Relaxed structures: F-43m BP(110) on P-4m2 HgCdTe2(112) [zincblende (110)]

4 cells of BP(110) on 1 of HgCdTe2(112), with [1-10] along [1-10]; the film is strained by +2.1% and +1.8% in the plane and −0.4% along its normal. The learned potential PET-MAD placed the film on the substrate, for up to three pairs of terminations. DFT then relaxed up to 6 Å on each side of the interface, with the rest of the substrate held and the rest of the film rigid, and the same atoms of each slab alone.

The interface (56 B, 10 Cd, 10 Hg, 56 P and 20 Te atoms), relaxed in r2SCAN+rVV10:
152
Lattice="6.518 0 0 0 9.2441 0 0 0 57.6" pbc="T T F"
Te 4.724 2.278 6.842
Te 4.772 6.883 6.797
Cd 6.079 4.57 7.642
Hg 6.069 9.223 7.616
Hg 3.407 6.884 9.237
Cd 3.315 2.249 9.281
Te 1.703 4.575 9.394
Te 1.679 9.176 9.392
Te 4.888 2.227 11.659
Hg 0 4.543 11.664
Te 4.888 6.859 11.669
Cd 0 9.165 11.664
Hg 3.259 2.245 13.975
Te 1.629 4.561 13.98
Cd 3.259 6.867 13.975
Te 1.629 9.173 13.97
Te 4.888 2.263 16.291
Cd 0 4.569 16.286
Te 4.888 6.875 16.281
Hg 0 9.191 16.286
Cd 3.259 2.272 18.597
Te 1.629 4.578 18.592
Hg 3.259 6.894 18.597
Te 1.629 9.21 18.602
Te 4.888 2.28 20.903
Hg 0 4.596 20.908
Te 4.888 6.912 20.913
Cd 0 9.218 20.908
Hg 3.259 2.298 23.219
Te 1.629 4.614 23.224
Cd 3.259 6.92 23.219
Te 1.629 9.226 23.214
Te 4.99 2.2 25.427
Te 5.007 6.815 25.415
Cd 0.039 4.476 25.561
Hg 0.059 9.114 25.635
Cd 3.302 2.362 27.57
Hg 3.603 6.815 27.721
Te 1.825 0.024 27.773
Te 1.697 4.724 27.811
P 0.009 2.803 29.924
P 0.017 7.432 29.918
B 1.634 8.566 30.029
P 3.303 2.88 30.052
B 1.621 3.939 30.056
P 3.319 7.512 30.078
B 4.959 3.785 30.379
B 4.98 8.418 30.39
P 1.647 0.554 31.549
P 4.932 0.604 31.614
B 0.033 1.704 31.597
B 3.277 1.673 31.613
P 1.636 5.181 31.556
P 4.929 5.22 31.606
B 0.027 6.332 31.599
B 3.275 6.288 31.619
P 0.035 2.859 33.185
P 3.277 2.857 33.188
B 1.652 4.013 33.172
B 4.917 3.99 33.197
P 0.032 7.483 33.187
P 3.278 7.48 33.191
B 1.653 8.633 33.169
B 4.916 8.614 33.2
P 1.655 0.549 34.774
P 4.914 0.554 34.783
B 0.029 1.701 34.783
B 3.281 1.7 34.785
P 1.655 5.17 34.775
P 4.915 5.175 34.781
B 0.029 6.322 34.783
B 3.282 6.32 34.786
P 0.026 2.861 36.377
P 3.285 2.861 36.377
B 1.655 4.009 36.377
B 4.914 4.009 36.377
P 0.026 7.483 36.377
P 3.285 7.483 36.377
B 1.655 8.631 36.377
B 4.914 8.631 36.377
P 1.655 0.55 37.97
P 4.914 0.55 37.97
B 0.025 1.698 37.97
B 3.284 1.698 37.97
P 1.655 5.172 37.97
P 4.914 5.172 37.97
B 0.025 6.32 37.97
B 3.284 6.32 37.97
P 0.026 2.861 39.564
P 3.285 2.861 39.564
B 1.655 4.009 39.564
B 4.914 4.009 39.564
P 0.026 7.483 39.564
P 3.285 7.483 39.564
B 1.655 8.631 39.564
B 4.914 8.631 39.564
P 1.655 0.55 41.157
P 4.914 0.55 41.157
B 0.025 1.698 41.157
B 3.284 1.698 41.157
P 1.655 5.172 41.157
P 4.914 5.172 41.157
B 0.025 6.32 41.157
B 3.284 6.32 41.157
P 0.026 2.861 42.75
P 3.285 2.861 42.75
B 1.655 4.009 42.751
B 4.914 4.009 42.751
P 0.026 7.483 42.75
P 3.285 7.483 42.75
B 1.655 8.631 42.751
B 4.914 8.631 42.751
P 1.655 0.55 44.344
P 4.914 0.55 44.344
B 0.025 1.698 44.344
B 3.284 1.698 44.344
P 1.655 5.172 44.344
P 4.914 5.172 44.344
B 0.025 6.32 44.344
B 3.284 6.32 44.344
P 0.026 2.861 45.937
P 3.285 2.861 45.937
B 1.655 4.009 45.937
B 4.914 4.009 45.937
P 0.026 7.483 45.937
P 3.285 7.483 45.937
B 1.655 8.631 45.937
B 4.914 8.631 45.937
P 1.657 0.546 47.529
P 4.916 0.546 47.529
B 0.028 1.692 47.524
B 3.287 1.692 47.524
P 1.657 5.168 47.529
P 4.916 5.168 47.529
B 0.028 6.314 47.524
B 3.287 6.314 47.524
P 0.027 2.903 49.126
P 3.286 2.903 49.126
B 1.657 4.013 49.137
B 4.916 4.013 49.137
P 0.027 7.525 49.126
P 3.286 7.525 49.126
B 1.657 8.635 49.137
B 4.916 8.635 49.137
B 0.029 1.473 50.364
B 3.288 1.473 50.364
B 0.029 6.095 50.364
B 3.288 6.095 50.364
P 1.659 0.536 50.813
P 4.918 0.536 50.813
P 1.659 5.158 50.813
P 4.918 5.158 50.813

The strained slab of F-43m BP(110) alone (56 B and 56 P atoms), relaxed in r2SCAN+rVV10:
112
Lattice="6.518 0 0 0 9.2441 0 0 0 34.56" pbc="T T F"
P 0.027 2.813 6.828
P 3.286 2.813 6.828
P 0.026 7.435 6.828
P 3.285 7.435 6.827
B 1.656 3.75 7.281
B 4.915 3.75 7.281
B 1.656 8.372 7.281
B 4.915 8.372 7.281
P 1.656 0.569 8.505
P 4.915 0.569 8.505
B 0.027 1.675 8.506
B 3.286 1.675 8.506
P 1.657 5.191 8.505
P 4.916 5.191 8.505
B 0.028 6.297 8.506
B 3.286 6.297 8.506
P 0.027 2.836 10.1
P 3.286 2.837 10.1
B 1.656 3.978 10.11
B 4.916 3.979 10.11
P 0.027 7.459 10.1
P 3.285 7.459 10.1
B 1.656 8.601 10.11
B 4.915 8.601 10.11
P 1.656 0.529 11.699
P 4.915 0.529 11.699
B 0.027 1.677 11.699
B 3.286 1.677 11.699
P 1.656 5.151 11.699
P 4.915 5.151 11.699
B 0.027 6.299 11.699
B 3.286 6.299 11.699
P 0.027 2.836 13.295
P 3.286 2.836 13.295
B 1.656 3.984 13.295
B 4.915 3.984 13.295
P 0.027 7.458 13.295
P 3.286 7.458 13.295
B 1.656 8.606 13.295
B 4.915 8.606 13.295
P 1.657 0.525 14.888
P 4.916 0.525 14.888
B 0.027 1.673 14.888
B 3.286 1.673 14.888
P 1.657 5.147 14.888
P 4.916 5.147 14.888
B 0.027 6.295 14.888
B 3.286 6.295 14.888
P 0.027 2.836 16.481
P 3.286 2.836 16.481
B 1.656 3.984 16.481
B 4.915 3.984 16.481
P 0.027 7.458 16.481
P 3.286 7.458 16.481
B 1.656 8.606 16.481
B 4.915 8.606 16.481
P 1.657 0.525 18.075
P 4.916 0.525 18.075
B 0.027 1.673 18.075
B 3.286 1.673 18.075
P 1.657 5.147 18.075
P 4.916 5.147 18.075
B 0.027 6.295 18.075
B 3.286 6.295 18.075
P 0.027 2.836 19.668
P 3.286 2.836 19.668
B 1.656 3.984 19.668
B 4.915 3.984 19.668
P 0.027 7.458 19.668
P 3.286 7.458 19.668
B 1.656 8.606 19.668
B 4.915 8.606 19.668
P 1.657 0.525 21.262
P 4.916 0.525 21.262
B 0.027 1.673 21.262
B 3.286 1.673 21.262
P 1.657 5.147 21.262
P 4.916 5.147 21.262
B 0.027 6.295 21.262
B 3.286 6.295 21.262
P 0.027 2.836 22.855
P 3.286 2.836 22.855
B 1.656 3.984 22.855
B 4.915 3.984 22.855
P 0.027 7.458 22.855
P 3.286 7.458 22.855
B 1.656 8.606 22.855
B 4.915 8.606 22.855
P 1.658 0.521 24.447
P 4.917 0.521 24.447
B 0.029 1.667 24.442
B 3.288 1.667 24.442
P 1.658 5.143 24.447
P 4.917 5.143 24.447
B 0.029 6.29 24.442
B 3.288 6.29 24.442
P 0.028 2.878 26.044
P 3.287 2.878 26.044
P 0.028 7.5 26.044
P 3.287 7.5 26.044
B 1.658 3.988 26.055
B 4.917 3.988 26.055
B 1.658 8.61 26.055
B 4.917 8.61 26.055
B 0.03 1.448 27.282
B 3.289 1.448 27.282
B 0.03 6.07 27.282
B 3.289 6.07 27.282
P 1.66 0.511 27.731
P 4.92 0.511 27.731
P 1.66 5.133 27.731
P 4.92 5.133 27.731
